Relaxed structures: amorphous Be0.5Zr0.5O0.91N0.39 on 4H-SiC

The learned potential PET-MAD made the insulator by melting and quenching. DFT then relaxed each cell, the stacks only partly.

A periodic stack with two interfaces, and hydrogen caps where the channel is cut (Be24C120H24N22O51Si120Zr24), relaxed in r2SCAN:
385
Lattice="9.2284 5.328 0 -9.2284 5.328 0 0 0 43.653" pbc="T T T"
Si -0.004 0.066 0.033
Si 1.482 2.695 0.025
Si 6.149 5.337 0.049
Si 1.536 8.005 0
Si -1.545 2.7 0.066
Si -0.022 5.33 0.071
C -4.614 4.429 0.542
C -3.071 1.781 0.635
C 3.036 1.8 0.619
C 4.578 4.443 0.568
C -7.707 4.457 0.624
C 7.695 4.464 0.619
C -3.108 7.116 0.57
C -0.014 7.119 0.604
C 3.058 7.093 0.603
C -0.022 1.805 0.68
C 1.511 4.446 0.67
C -1.564 4.465 0.676
Si -3.076 1.779 2.52
Si -0.003 1.78 2.543
Si 3.07 1.782 2.512
Si -7.693 4.441 2.512
Si -4.612 4.434 2.476
Si -1.545 4.444 2.537
Si 1.537 4.44 2.533
Si 4.602 4.438 2.491
Si 7.695 4.444 2.514
Si -3.083 7.104 2.488
Si -0.002 7.107 2.507
Si 3.073 7.098 2.496
C -1.538 0.888 3.142
C 1.538 0.888 3.142
C -6.152 3.552 3.142
C -3.076 3.552 3.142
C 0 3.552 3.142
C 3.076 3.552 3.142
C 6.152 3.552 3.142
C -4.614 6.216 3.142
C -1.538 6.216 3.142
C 1.538 6.216 3.142
C 4.614 6.216 3.142
C 0 8.88 3.142
Si -1.538 0.888 5.036
Si 1.538 0.888 5.036
Si -6.152 3.552 5.036
Si -3.076 3.552 5.036
Si 0 3.552 5.036
Si 3.076 3.552 5.036
Si 6.152 3.552 5.036
Si -4.614 6.216 5.036
Si -1.538 6.216 5.036
Si 1.538 6.216 5.036
Si 4.614 6.216 5.036
Si 0 8.88 5.036
C -3.076 1.776 5.666
C 0 1.776 5.666
C 3.076 1.776 5.666
C -7.69 4.44 5.666
C -4.614 4.44 5.666
C -1.538 4.44 5.666
C 1.538 4.44 5.666
C 4.614 4.44 5.666
C 7.69 4.44 5.666
C -3.076 7.104 5.666
C 0 7.104 5.666
C 3.076 7.104 5.666
Si -3.076 1.776 7.554
Si 0 1.776 7.554
Si 3.076 1.776 7.554
Si -7.69 4.44 7.554
Si -4.614 4.44 7.554
Si -1.538 4.44 7.554
Si 1.538 4.44 7.554
Si 4.614 4.44 7.554
Si 7.69 4.44 7.554
Si -3.076 7.104 7.554
Si 0 7.104 7.554
Si 3.076 7.104 7.554
C 0 0 8.178
C -4.614 2.664 8.178
C -1.538 2.664 8.178
C 1.538 2.664 8.178
C 4.614 2.664 8.178
C -6.152 5.328 8.178
C -3.076 5.328 8.178
C 0 5.328 8.178
C 3.076 5.328 8.178
C 6.152 5.328 8.178
C -1.538 7.992 8.178
C 1.538 7.992 8.178
Si 0 0 10.071
Si -4.614 2.664 10.071
Si -1.538 2.664 10.071
Si 1.538 2.664 10.071
Si 4.614 2.664 10.071
Si -6.152 5.328 10.071
Si -3.076 5.328 10.071
Si 0 5.328 10.071
Si 3.076 5.328 10.071
Si 6.152 5.328 10.071
Si -1.538 7.992 10.071
Si 1.538 7.992 10.071
C -3.076 1.776 10.702
C 0 1.776 10.702
C 3.076 1.776 10.702
C -7.69 4.44 10.702
C -4.614 4.44 10.702
C -1.538 4.44 10.702
C 1.538 4.44 10.702
C 4.614 4.44 10.702
C 7.69 4.44 10.702
C -3.076 7.104 10.702
C 0 7.104 10.702
C 3.076 7.104 10.702
H -3.076 1.776 11.772
H 0 1.776 11.772
H 3.076 1.776 11.772
H -7.69 4.44 11.772
H -4.614 4.44 11.772
H -1.538 4.44 11.772
H 1.538 4.44 11.772
H 4.614 4.44 11.772
H 7.69 4.44 11.772
H -3.076 7.104 11.772
H 0 7.104 11.772
H 3.076 7.104 11.772
H -3.076 1.776 15.632
H 0 1.776 15.632
H 3.076 1.776 15.632
H -7.69 4.44 15.632
H -4.614 4.44 15.632
H -1.538 4.44 15.632
H 1.538 4.44 15.632
H 4.614 4.44 15.632
H 7.69 4.44 15.632
H -3.076 7.104 15.632
H 0 7.104 15.632
H 3.076 7.104 15.632
C -3.076 1.776 16.702
C 0 1.776 16.702
C 3.076 1.776 16.702
C -7.69 4.44 16.702
C -4.614 4.44 16.702
C -1.538 4.44 16.702
C 1.538 4.44 16.702
C 4.614 4.44 16.702
C 7.69 4.44 16.702
C -3.076 7.104 16.702
C 0 7.104 16.702
C 3.076 7.104 16.702
Si 0 0 17.333
Si -4.614 2.664 17.333
Si -1.538 2.664 17.333
Si 1.538 2.664 17.333
Si 4.614 2.664 17.333
Si -6.152 5.328 17.333
Si -3.076 5.328 17.333
Si 0 5.328 17.333
Si 3.076 5.328 17.333
Si 6.152 5.328 17.333
Si -1.538 7.992 17.333
Si 1.538 7.992 17.333
C 0 0 19.227
C -4.614 2.664 19.227
C -1.538 2.664 19.227
C 1.538 2.664 19.227
C 4.614 2.664 19.227
C -6.152 5.328 19.227
C -3.076 5.328 19.227
C 0 5.328 19.227
C 3.076 5.328 19.227
C 6.152 5.328 19.227
C -1.538 7.992 19.227
C 1.538 7.992 19.227
Si -3.076 1.776 19.85
Si 0 1.776 19.85
Si 3.076 1.776 19.85
Si -7.69 4.44 19.85
Si -4.614 4.44 19.85
Si -1.538 4.44 19.85
Si 1.538 4.44 19.85
Si 4.614 4.44 19.85
Si 7.69 4.44 19.85
Si -3.076 7.104 19.85
Si 0 7.104 19.85
Si 3.076 7.104 19.85
C -3.076 1.776 21.738
C 0 1.776 21.738
C 3.076 1.776 21.738
C -7.69 4.44 21.738
C -4.614 4.44 21.738
C -1.538 4.44 21.738
C 1.538 4.44 21.738
C 4.614 4.44 21.738
C 7.69 4.44 21.738
C -3.076 7.104 21.738
C 0 7.104 21.738
C 3.076 7.104 21.738
Si -1.538 0.888 22.369
Si 1.538 0.888 22.369
Si -6.152 3.552 22.369
Si -3.076 3.552 22.369
Si 0 3.552 22.369
Si 3.076 3.552 22.369
Si 6.152 3.552 22.369
Si -4.614 6.216 22.369
Si -1.538 6.216 22.369
Si 1.538 6.216 22.369
Si 4.614 6.216 22.369
Si 0 8.88 22.369
C -1.538 0.888 24.262
C 1.538 0.888 24.262
C -6.152 3.552 24.262
C -3.076 3.552 24.262
C 0 3.552 24.262
C 3.076 3.552 24.262
C 6.152 3.552 24.262
C -4.614 6.216 24.262
C -1.538 6.216 24.262
C 1.538 6.216 24.262
C 4.614 6.216 24.262
C 0 8.88 24.262
Si -3.061 1.776 24.882
Si 0.002 1.771 24.896
Si -7.687 4.44 24.899
Si -4.604 4.441 24.874
Si -1.543 4.439 24.906
Si 1.535 4.442 24.891
Si 4.621 4.433 24.903
Si 7.694 4.442 24.893
Si -6.154 7.091 24.893
Si -3.073 7.105 24.896
Si 0.012 7.103 24.904
Si 3.067 7.089 24.894
C -4.573 4.42 26.745
C -3.021 1.769 26.766
C 0.017 1.755 26.793
C -7.666 4.431 26.8
C -1.545 4.442 26.806
C 1.528 4.426 26.761
C 4.647 4.41 26.805
C -6.147 7.056 26.789
C -3.052 7.106 26.795
C 0.036 7.108 26.804
C 3.079 7.058 26.779
C -1.511 9.776 26.791
Si 4.65 7.951 27.285
Si -1.489 2.678 27.442
Si 1.54 2.654 27.37
Si -9.192 5.313 27.434
Si -6.096 5.257 27.415
Si -3.078 5.338 27.435
Si -0.002 5.323 27.435
Si 6.185 5.333 27.394
Si -4.609 7.941 27.403
Si -1.499 8.009 27.391
Si 1.579 7.99 27.439
Si 3.071 5.253 27.451
O 4.562 7.871 28.902
O 1.611 2.752 29.015
O -1.406 8.047 29.025
O -1.304 2.664 29.087
O -5.884 4.971 29.059
N 3.149 4.954 29.148
N -0.135 5.31 29.14
O 6.228 5.507 29.065
O -3.16 5.551 29.097
O -4.85 7.773 29.052
O 1.759 8.19 29.099
O 0.019 10.611 29.106
Be 3.071 3.272 29.533
Be 3.298 8.581 29.553
Zr 4.511 5.972 30.201
Zr -1.547 6.456 30.24
Zr -1.4 1.004 30.422
Zr 0.326 3.938 30.501
Zr -4.827 6.134 30.553
Zr 0.586 9.224 30.744
O 3.648 7.837 30.999
O 2.879 2.577 31.141
Be 1.66 1.528 31.264
O 0.182 2.005 31.335
O -3.001 1.794 31.446
O -0.054 7.37 31.377
N -7.107 5.341 31.478
N -1.188 9.907 31.492
Be -4.087 2.987 31.609
N -3.17 6.993 31.596
O -3.945 4.529 31.669
N 4.578 4.618 31.724
Be 3.111 3.997 31.815
N -1.047 4.915 31.901
O 1.756 4.82 31.99
Be -2.766 5.468 32.34
Zr 6.259 3.727 32.38
Be 3.25 7.685 32.458
Zr 0.565 6.178 32.894
N 1.854 8.109 33.029
Be 6.218 6.929 33.157
O 4.614 7.701 33.209
Be -1.416 4.182 33.437
Zr -6.852 4.861 33.446
O 6.32 5.462 33.798
N -2.084 2.759 33.946
O -5.038 5.655 34.041
N -2.528 5.388 34.116
Be -3.706 6.625 34.227
O -3.416 8.207 34.265
Zr -3.948 3.809 34.523
O -0.002 4.176 34.622
N -8.308 5.605 34.643
Be 1.982 7.763 34.617
Zr -0.247 2.033 34.919
N 0.899 6.606 34.998
O 3.539 4.269 35.448
Zr 5.497 4.714 35.434
N 2.941 8.778 35.505
Be -0.128 7.341 35.995
Zr -1.481 4.776 36.068
Zr 1.649 4.919 36.13
O 1.642 2.662 36.244
O 5.206 6.831 36.252
Zr -7.83 4.694 36.412
O -1.522 6.727 36.438
Be 3.274 2.978 36.46
O -3.323 3.925 36.548
N -1.193 1.908 36.628
O -4.834 7.279 36.732
O 0.058 8.632 36.803
Be -2.784 2.329 36.934
O 6.631 4.388 37.051
O 2.622 6.369 37.292
Zr 3.8 7.991 37.268
N 0.077 4.607 37.51
O 2.906 3.93 37.924
O -6.233 4.691 37.893
O 0.755 0.575 37.978
Zr -1.857 8.042 38.002
Zr 1.113 2.747 38.373
Zr 7.873 6.042 38.453
Zr -4.895 6.345 38.452
O -2.838 2.246 38.582
Be -7.303 5.449 38.982
Be -0.206 5.267 39.106
Zr 2.958 5.485 39.231
O -0.27 6.896 39.198
O 3.256 7.571 39.313
Be -1.792 3.084 39.438
N -3.187 7.169 39.396
N -1.462 9.465 39.522
N 2.707 1.577 39.555
N -0.475 2.114 39.708
O -4.26 4.738 39.748
O -1.599 4.603 39.893
O 1.203 4.596 39.877
O 4.784 5.229 40.011
O 1.476 9.758 40.08
Be -2.968 5.503 40.284
Zr -0.013 8.294 40.584
Zr 6.1 3.532 40.754
Zr -5.629 3.649 40.757
Be -5.949 6.929 41.169
Be 5.079 6.213 41.265
Be -0.147 2.036 41.355
Be -7.744 5.3 41.367
Be -1.401 4.447 41.53
Be 1.342 4.437 41.486
O 4.426 2.56 41.916
N -6.246 5.463 41.93
N 4.63 7.67 41.882
N -1.583 8.13 41.913
O 0.124 0.356 42.021
O 1.303 2.8 42.002
O 2.706 5.185 41.961
O -2.772 5.254 41.959
O 1.56 8.101 42.003
O -1.37 2.853 42.073
O -0.034 5.147 42.074
O 6.102 5.325 42.056
Si 4.555 2.653 43.606
Si -3.061 5.336 43.597
Si 2.997 5.322 43.583
Si -6.167 5.354 43.64
Si 4.616 7.929 43.583
Si -1.554 8.018 43.615

A periodic stack with two interfaces, and hydrogen caps where the channel is cut (Be24C120H24N22O51Si120Zr24), relaxed in r2SCAN:
385
Lattice="9.2284 5.328 0 -9.2284 5.328 0 0 0 43.2008" pbc="T T T"
Si 1.531 2.61 0.019
Si -6.157 5.293 0.028
Si 4.591 2.655 0.056
Si 0.021 5.335 0.09
Si 6.157 5.329 0.056
C -3.061 1.801 0.556
C -0.019 1.766 0.637
C -4.616 4.409 0.613
C 1.554 4.414 0.642
C 4.61 4.436 0.606
C -1.551 4.455 0.599
C -3.086 7.116 0.644
C -0.003 7.116 0.616
C 3.08 7.07 0.551
C 1.531 9.74 0.578
C 7.682 4.447 0.661
C -6.156 7.067 0.668
Si -3.068 1.786 2.492
Si -0.008 1.774 2.511
Si -4.613 4.431 2.505
Si -1.545 4.44 2.505
Si 1.548 4.436 2.514
Si 4.611 4.437 2.511
Si 7.689 4.441 2.524
Si -6.154 7.094 2.533
Si -3.077 7.107 2.517
Si 0.001 7.109 2.511
Si 3.075 7.094 2.48
Si 1.538 9.761 2.498
C -1.538 0.888 3.142
C 1.538 0.888 3.142
C -6.152 3.552 3.142
C -3.076 3.552 3.142
C 0 3.552 3.142
C 3.076 3.552 3.142
C 6.152 3.552 3.142
C -4.614 6.216 3.142
C -1.538 6.216 3.142
C 1.538 6.216 3.142
C 4.614 6.216 3.142
C 0 8.88 3.142
Si -1.538 0.888 5.036
Si 1.538 0.888 5.036
Si -6.152 3.552 5.036
Si -3.076 3.552 5.036
Si 0 3.552 5.036
Si 3.076 3.552 5.036
Si 6.152 3.552 5.036
Si -4.614 6.216 5.036
Si -1.538 6.216 5.036
Si 1.538 6.216 5.036
Si 4.614 6.216 5.036
Si 0 8.88 5.036
C -3.076 1.776 5.666
C 0 1.776 5.666
C 3.076 1.776 5.666
C -7.69 4.44 5.666
C -4.614 4.44 5.666
C -1.538 4.44 5.666
C 1.538 4.44 5.666
C 4.614 4.44 5.666
C 7.69 4.44 5.666
C -3.076 7.104 5.666
C 0 7.104 5.666
C 3.076 7.104 5.666
Si -3.076 1.776 7.554
Si 0 1.776 7.554
Si 3.076 1.776 7.554
Si -7.69 4.44 7.554
Si -4.614 4.44 7.554
Si -1.538 4.44 7.554
Si 1.538 4.44 7.554
Si 4.614 4.44 7.554
Si 7.69 4.44 7.554
Si -3.076 7.104 7.554
Si 0 7.104 7.554
Si 3.076 7.104 7.554
C 0 0 8.178
C -4.614 2.664 8.178
C -1.538 2.664 8.178
C 1.538 2.664 8.178
C 4.614 2.664 8.178
C -6.152 5.328 8.178
C -3.076 5.328 8.178
C 0 5.328 8.178
C 3.076 5.328 8.178
C 6.152 5.328 8.178
C -1.538 7.992 8.178
C 1.538 7.992 8.178
Si 0 0 10.071
Si -4.614 2.664 10.071
Si -1.538 2.664 10.071
Si 1.538 2.664 10.071
Si 4.614 2.664 10.071
Si -6.152 5.328 10.071
Si -3.076 5.328 10.071
Si 0 5.328 10.071
Si 3.076 5.328 10.071
Si 6.152 5.328 10.071
Si -1.538 7.992 10.071
Si 1.538 7.992 10.071
C -3.076 1.776 10.702
C 0 1.776 10.702
C 3.076 1.776 10.702
C -7.69 4.44 10.702
C -4.614 4.44 10.702
C -1.538 4.44 10.702
C 1.538 4.44 10.702
C 4.614 4.44 10.702
C 7.69 4.44 10.702
C -3.076 7.104 10.702
C 0 7.104 10.702
C 3.076 7.104 10.702
H -3.076 1.776 11.772
H 0 1.776 11.772
H 3.076 1.776 11.772
H -7.69 4.44 11.772
H -4.614 4.44 11.772
H -1.538 4.44 11.772
H 1.538 4.44 11.772
H 4.614 4.44 11.772
H 7.69 4.44 11.772
H -3.076 7.104 11.772
H 0 7.104 11.772
H 3.076 7.104 11.772
H -3.076 1.776 15.632
H 0 1.776 15.632
H 3.076 1.776 15.632
H -7.69 4.44 15.632
H -4.614 4.44 15.632
H -1.538 4.44 15.632
H 1.538 4.44 15.632
H 4.614 4.44 15.632
H 7.69 4.44 15.632
H -3.076 7.104 15.632
H 0 7.104 15.632
H 3.076 7.104 15.632
C -3.076 1.776 16.702
C 0 1.776 16.702
C 3.076 1.776 16.702
C -7.69 4.44 16.702
C -4.614 4.44 16.702
C -1.538 4.44 16.702
C 1.538 4.44 16.702
C 4.614 4.44 16.702
C 7.69 4.44 16.702
C -3.076 7.104 16.702
C 0 7.104 16.702
C 3.076 7.104 16.702
Si 0 0 17.333
Si -4.614 2.664 17.333
Si -1.538 2.664 17.333
Si 1.538 2.664 17.333
Si 4.614 2.664 17.333
Si -6.152 5.328 17.333
Si -3.076 5.328 17.333
Si 0 5.328 17.333
Si 3.076 5.328 17.333
Si 6.152 5.328 17.333
Si -1.538 7.992 17.333
Si 1.538 7.992 17.333
C 0 0 19.227
C -4.614 2.664 19.227
C -1.538 2.664 19.227
C 1.538 2.664 19.227
C 4.614 2.664 19.227
C -6.152 5.328 19.227
C -3.076 5.328 19.227
C 0 5.328 19.227
C 3.076 5.328 19.227
C 6.152 5.328 19.227
C -1.538 7.992 19.227
C 1.538 7.992 19.227
Si -3.076 1.776 19.85
Si 0 1.776 19.85
Si 3.076 1.776 19.85
Si -7.69 4.44 19.85
Si -4.614 4.44 19.85
Si -1.538 4.44 19.85
Si 1.538 4.44 19.85
Si 4.614 4.44 19.85
Si 7.69 4.44 19.85
Si -3.076 7.104 19.85
Si 0 7.104 19.85
Si 3.076 7.104 19.85
C -3.076 1.776 21.738
C 0 1.776 21.738
C 3.076 1.776 21.738
C -7.69 4.44 21.738
C -4.614 4.44 21.738
C -1.538 4.44 21.738
C 1.538 4.44 21.738
C 4.614 4.44 21.738
C 7.69 4.44 21.738
C -3.076 7.104 21.738
C 0 7.104 21.738
C 3.076 7.104 21.738
Si -1.538 0.888 22.369
Si 1.538 0.888 22.369
Si -6.152 3.552 22.369
Si -3.076 3.552 22.369
Si 0 3.552 22.369
Si 3.076 3.552 22.369
Si 6.152 3.552 22.369
Si -4.614 6.216 22.369
Si -1.538 6.216 22.369
Si 1.538 6.216 22.369
Si 4.614 6.216 22.369
Si 0 8.88 22.369
C -1.538 0.888 24.262
C 1.538 0.888 24.262
C -6.152 3.552 24.262
C -3.076 3.552 24.262
C 0 3.552 24.262
C 3.076 3.552 24.262
C 6.152 3.552 24.262
C -4.614 6.216 24.262
C -1.538 6.216 24.262
C 1.538 6.216 24.262
C 4.614 6.216 24.262
C 0 8.88 24.262
Si -3.073 1.778 24.897
Si 0.004 1.775 24.919
Si 3.076 1.781 24.879
Si -7.693 4.442 24.862
Si -4.612 4.442 24.922
Si -1.544 4.433 24.896
Si 1.543 4.436 24.866
Si 4.616 4.436 24.897
Si -3.083 7.101 24.929
Si 0.004 7.111 24.879
Si 3.085 7.115 24.881
Si -1.547 9.755 24.912
C 3.082 1.797 26.736
C -7.7 4.449 26.714
C 1.549 4.45 26.729
C -3.069 1.779 26.782
C -1.541 4.434 26.794
C 4.611 4.441 26.798
C -4.617 4.455 26.846
C 0.025 7.12 26.766
C 3.105 7.15 26.77
C -1.565 9.731 26.825
C 0.016 1.768 26.857
C -3.093 7.096 26.877
Si 0.02 5.335 27.288
Si 3.069 5.381 27.347
Si 1.57 8.042 27.337
Si 1.588 2.692 27.431
Si 4.572 2.666 27.439
Si 6.135 5.339 27.42
Si -6.203 5.365 27.403
Si -0.004 10.602 27.385
Si -1.544 2.65 27.466
Si -4.581 2.682 27.452
Si -3.069 5.311 27.495
Si -1.52 7.93 27.498
O 0.089 5.311 28.945
N -6.491 5.526 29.041
O 1.614 8.172 29
O -0.117 10.365 29.022
O -4.4 2.672 29.123
O 4.262 2.709 29.105
N 3.084 5.468 29.053
O 6.104 5.461 29.084
O -1.421 7.589 29.105
N -1.596 2.678 29.238
N 1.769 2.872 29.184
O -2.95 5.195 29.174
Be 3.18 3.919 29.647
Be -6.365 6.979 29.724
Be -3.09 3.557 29.831
Be -2.287 6.5 30.004
Zr 0.093 3.587 30.085
Zr 7.822 5.974 30.279
Zr 0.841 6.812 30.312
Zr 4.305 6.216 30.378
Zr -7.503 4.62 30.484
Be -4.692 7.92 30.836
O -3.238 7.383 30.97
O 0.511 0.955 31.182
O -1.04 6.158 31.227
N 3.938 4.197 31.259
O 1.227 4.972 31.291
O -5.998 7.002 31.336
O 0.293 8.46 31.386
O -3.184 3.441 31.453
O -5.795 4.4 31.48
O 2.734 7.023 31.457
N 6.947 5.052 31.785
O -0.513 3.272 32.02
Be 2.491 4.382 31.993
Be -4.379 4.203 32.095
Zr -1.839 8.293 32.051
Be -5.734 5.784 32.397
Be -2.048 3.183 32.604
Be 4.697 4.119 32.723
Zr 1.189 1.884 32.961
Zr -0.214 5.312 32.951
Be 2.417 7.324 32.978
O 2.059 3.725 33.328
N -4.422 5.229 33.402
O -3.358 8.687 33.418
O -2.251 1.932 33.504
N -7.039 5.653 33.621
O -1.357 7.006 33.744
O 4.394 5.293 33.754
O 1.451 6.248 33.788
O 3.045 8.303 33.898
Zr 6.519 5.417 34.019
N -1.581 4.324 34.069
Be -5.808 4.513 34.144
O -0.89 9.908 34.372
O 0.253 1.791 34.776
Zr -3.039 5.605 34.804
Zr 2.829 5.177 35.006
Zr -1.506 2.701 35.407
Zr -0.905 8.153 35.444
Be 2.605 8.21 35.433
Zr -8.071 5.312 35.479
O 1.018 8.501 35.72
O -6.045 4.461 35.789
N 6.382 6.487 36.01
O 2.596 3.7 36.236
N 3.271 6.859 36.24
O -3.121 3.922 36.27
N -1.603 6.515 36.459
O -2.636 8.851 36.509
O -4.154 6.222 36.652
Be -5.622 5.477 36.957
O -0.384 3.394 37.077
O 8.961 5.247 37.106
Be -3.045 7.362 37.143
Zr 4.986 7.699 37.104
O -7.112 6.304 37.185
Be -3.456 4.959 37.62
Zr 6.954 5.186 37.685
Zr -0.512 5.427 37.748
Be 2.659 6.522 37.674
Zr 1.665 3.044 37.948
O 1.603 5.454 37.894
O -4.869 4.37 38.172
Be -8.316 5.64 38.224
N -2.996 1.747 38.744
O 5.058 4.7 38.716
N -2.199 4.838 38.786
O -3.435 7.513 38.766
Be 4.668 3.243 38.924
N -7.559 4.44 39.143
N 3.242 7.103 39.091
O 0.391 1.55 39.151
O 3.183 2.992 39.294
O -0.221 6.957 39.305
Zr -1.421 2.994 39.368
O 7.701 4.476 39.442
N 0.451 4.11 39.518
Zr -5.878 3.783 39.871
Zr 1.538 5.85 40.091
Zr 4.813 6.138 40.142
Zr -2.243 6.664 40.157
Zr 0.174 8.912 40.166
Be 0.694 1.277 40.734
Be 2.95 3.228 40.902
Be 7.464 4.629 41.033
Be 0.312 3.702 41.122
N 3.103 5.08 41.328
Be -4.766 6.275 41.346
N 1.489 2.576 41.511
O -1.261 2.9 41.459
O -5.989 5.32 41.542
N 9.101 5.326 41.463
N -3.312 5.597 41.478
O 1.559 7.886 41.456
O 4.578 7.906 41.456
N -1.584 8.204 41.478
O 0.122 5.262 41.649
O 6.181 5.352 41.586
O -4.886 7.828 41.585
Si -1.497 2.695 43.14
Si 3.072 5.27 43.088
Si 4.611 7.98 43.127
Si 9.203 5.325 43.168
Si -3.102 5.353 43.167
Si -1.561 8.018 43.177
Si 1.541 7.956 43.157
